Relaxed crystal structures

UPtSb (Imm2), relaxed in PBE:
{"group": "Imm2", "cell": {"a": 4.565, "b": 7.544, "c": 7.964}, "sites": [["U", "2a", 0, 0, 0.52], ["U", "2b", 0, 0.5, 0.4902], ["Pt", "4d", 0, 0.1909, 0.1742], ["Sb", "4d", 0, 0.2548, 0.8423]]}

UPtGa2 (Cmcm), relaxed in PBE:
{"group": "Cmcm", "cell": {"a": 4.502, "b": 10.023, "c": 6.626}, "sites": [["U", "4c", 0, 0.408, 0.25], ["Pt", "4c", 0, 0.7004, 0.25], ["Ga", "8f", 0, 0.124, 0.0517]]}

PtUTe (Imm2), relaxed in PBE:
{"group": "Imm2", "cell": {"a": 4.576, "b": 7.678, "c": 7.971}, "sites": [["U", "2a", 0, 0, 0.52], ["U", "2b", 0, 0.5, 0.4801], ["Pt", "4d", 0, 0.1829, 0.1742], ["Te", "4d", 0, 0.2541, 0.8416]]}
